Relaxed structures: I41/a HfGeO4(112) on I41/amd ZrSiO4(100)

1 cell of HfGeO4(112) on 1 of ZrSiO4(100), with [11-1] along [001]; the film is strained by −3.6% and −4.2% in the plane and +4.0% along its normal. The learned potential PET-MAD placed the film on the substrate, for up to three pairs of terminations. DFT then relaxed up to 6 Å on each side of the interface, with the rest of the substrate held and the rest of the film rigid, and the same atoms of each slab alone.

The interface (14 Ge, 14 Hf, 104 O, 12 Si and 12 Zr atoms), relaxed in r2SCAN+rVV10:
156
Lattice="5.9897 0 0 0 6.6055 0 0 0 53.76" pbc="T T F"
O 4.749 3.301 6.932
O 5.731 6.604 6.931
O 3.387 1.187 7.976
O 1.107 2.111 7.975
Si 5.958 3.301 7.99
O 1.106 4.492 7.974
O 3.385 5.413 7.974
Si 4.524 6.603 7.99
Zr 3.065 3.301 8.152
Zr 1.425 6.603 8.151
O 4.981 3.302 9.338
O 5.503 6.604 9.338
O 2.592 3.302 10.188
O 1.899 6.604 10.188
Zr 5.971 0 11.402
O 4.055 1.22 11.409
O 0.436 2.082 11.409
Si 1.505 3.302 11.405
Zr 4.512 3.303 11.401
O 0.436 4.522 11.41
O 4.056 5.385 11.41
Si 2.987 6.604 11.405
O 1.922 0 12.623
O 2.571 3.303 12.623
O 5.565 0 13.49
O 4.917 3.303 13.49
Zr 1.497 0 14.708
Si 4.492 0 14.708
O 3.419 1.218 14.708
O 1.073 2.085 14.708
Si 0 3.303 14.708
Zr 2.995 3.303 14.708
O 1.073 4.521 14.708
O 3.419 5.387 14.708
O 5.565 0 15.926
O 4.917 3.303 15.926
O 1.922 0 16.793
O 2.571 3.303 16.793
Zr 0 0 18.011
Si 2.995 0 18.011
O 4.068 1.218 18.011
O 0.424 2.085 18.011
Si 1.497 3.303 18.011
Zr 4.492 3.303 18.011
O 0.424 4.521 18.011
O 4.068 5.387 18.011
O 1.922 0 19.229
O 2.571 3.303 19.229
O 5.565 0 20.095
O 4.917 3.303 20.095
O 3.425 1.22 21.319
O 1.071 2.092 21.343
Zr 2.996 3.305 21.305
Si 5.982 3.307 21.317
O 1.078 4.514 21.326
O 3.419 5.39 21.306
Zr 1.495 6.604 21.321
Si 4.502 6.604 21.328
O 4.869 3.324 22.499
O 5.571 6.591 22.547
O 1.984 0.001 23.386
O 2.62 3.321 23.466
O 0.356 2.14 24.45
O 0.349 4.553 24.372
Si 1.405 3.349 24.532
Si 3.058 0.104 24.6
O 4.165 1.279 24.638
Zr 4.492 3.371 24.594
Zr 0.082 0.036 24.699
O 4.045 5.438 24.77
O 1.986 0.37 25.753
O 2.192 3.407 25.929
O 0.115 5.908 26.653
O 4.56 3.463 26.8
O 0.472 1.936 27.277
O 3.941 0.549 27.498
Ge 1.655 3.489 27.662
Hf 1.773 0.327 27.834
Ge 4.79 2.045 27.887
O 2.635 5.012 27.89
Hf 4.739 5.278 27.951
O 2.537 2.246 28.546
O 0.349 4.094 28.708
O 0.063 0.105 29.043
O 4.738 2.355 29.641
O 2.517 0.156 29.977
O 4.517 5.05 30.06
O 2.162 3.889 30.611
Ge 5.979 0.36 30.766
Hf 3.02 2.028 30.815
Hf 0.058 3.706 30.806
Ge 3.021 5.374 30.919
O 0.916 1.822 31.011
O 4.499 0.693 31.648
O 0.582 5.564 31.624
O 4.324 3.407 31.981
O 2.923 5.638 32.658
O 2.749 1.777 32.985
O 0.695 3.489 32.999
O 0.353 0.635 33.586
Ge 4.171 3.673 33.72
Hf 4.242 0.418 33.792
Hf 1.195 5.35 33.821
Ge 1.265 2.097 33.89
O 5.086 5.132 34.024
O 4.742 2.281 34.608
O 2.686 3.986 34.625
O 2.515 0.128 34.952
O 1.122 2.335 35.638
O 4.885 0.186 35.979
O 0.948 5.08 35.965
O 4.542 3.938 36.566
Ge 2.37 0.37 36.7
Hf 5.384 2.047 36.8
Hf 2.442 3.721 36.772
Ge 5.454 5.4 36.869
O 3.285 1.829 37.004
O 0.886 0.684 37.605
O 2.941 5.584 37.588
O 0.715 3.43 37.932
O 5.311 5.638 38.618
O 5.137 1.777 38.944
O 3.084 3.489 38.959
O 2.741 0.635 39.546
Ge 0.57 3.673 39.68
Hf 0.641 0.418 39.751
Ge 3.653 2.097 39.849
Hf 3.584 5.35 39.78
O 1.485 5.132 39.983
O 1.141 2.281 40.568
O 5.075 3.986 40.584
O 4.904 0.128 40.912
O 3.503 2.351 41.594
O 1.283 0.203 41.947
O 3.33 5.095 41.932
O 0.895 3.959 42.505
Ge 4.738 0.424 42.647
Hf 1.773 2.071 42.736
Hf 4.778 3.764 42.77
Ge 1.836 5.395 42.813
O 5.639 1.888 42.932
O 3.283 0.714 43.584
O 5.332 5.687 43.612
O 3.029 3.436 43.951
O 1.775 5.53 44.566
O 1.418 1.599 44.76
O 5.348 3.595 44.839
Ge 0.109 2.28 45.678
Ge 2.872 3.763 45.737
Hf 0.029 5.492 45.703
Hf 2.932 0.488 45.754
O 5.149 0.797 45.884
O 3.862 5.194 46.2
O 1.115 3.673 46.481
O 3.367 2.325 46.55
O 1.406 6.437 46.835

The strained slab of I41/a HfGeO4(112) alone (14 Ge, 14 Hf and 56 O atoms), relaxed in r2SCAN+rVV10:
84
Lattice="5.9897 0 0 0 6.6055 0 0 0 33.6" pbc="T T F"
O 0.427 5.922 6.75
O 4.443 3.437 7.038
O 0.713 2.095 7.098
O 3.96 0.571 7.386
O 2.667 4.967 7.704
Ge 4.948 2.002 7.849
Hf 4.891 5.277 7.821
Hf 1.801 0.273 7.874
Ge 1.72 3.485 7.898
O 2.468 2.171 8.742
O 0.414 4.163 8.823
O 0.054 0.238 9.008
O 4.788 2.323 9.636
O 2.484 0.076 9.97
O 4.543 5.064 10.004
O 2.184 3.874 10.649
Ge 5.979 0.365 10.766
Hf 3.036 1.998 10.813
Hf 0.059 3.692 10.847
Ge 3.083 5.34 10.934
O 0.929 1.804 11.075
O 0.555 5.562 11.63
O 4.489 0.668 11.651
O 4.314 3.421 11.989
O 2.919 5.636 12.673
O 2.745 1.776 12.999
O 0.692 3.488 13.014
O 0.349 0.634 13.601
Ge 4.168 3.672 13.735
Hf 4.239 0.417 13.806
Hf 1.192 5.349 13.835
Ge 1.261 2.096 13.904
O 5.082 5.131 14.038
O 4.738 2.28 14.623
O 2.683 3.985 14.639
O 2.512 0.127 14.967
O 1.119 2.334 15.653
O 4.881 0.185 15.994
O 0.945 5.079 15.979
O 4.538 3.937 16.58
Ge 2.367 0.369 16.714
Hf 5.381 2.046 16.815
Hf 2.439 3.72 16.786
Ge 5.45 5.399 16.884
O 3.282 1.828 17.018
O 0.882 0.683 17.619
O 2.938 5.583 17.602
O 0.711 3.429 17.947
O 5.308 5.636 18.633
O 5.134 1.776 18.959
O 3.081 3.488 18.974
O 2.738 0.634 19.56
Ge 0.567 3.672 19.694
Hf 0.638 0.417 19.766
Hf 3.58 5.349 19.795
Ge 3.65 2.096 19.864
O 1.481 5.131 19.998
O 1.137 2.28 20.582
O 5.072 3.985 20.599
O 4.9 0.127 20.926
O 3.499 2.35 21.608
O 3.327 5.094 21.947
O 1.279 0.202 21.962
O 0.892 3.958 22.519
Ge 4.734 0.423 22.662
Hf 1.77 2.07 22.751
Hf 4.775 3.763 22.784
Ge 1.832 5.394 22.828
O 5.636 1.887 22.947
O 3.279 0.713 23.598
O 5.329 5.686 23.627
O 3.026 3.435 23.966
O 1.772 5.529 24.581
O 1.415 1.598 24.774
O 5.344 3.594 24.854
Ge 0.106 2.279 25.693
Hf 0.026 5.491 25.717
Hf 2.929 0.487 25.769
Ge 2.869 3.762 25.752
O 5.146 0.795 25.899
O 3.858 5.193 26.215
O 1.112 3.672 26.496
O 3.363 2.324 26.565
O 1.402 6.436 26.85
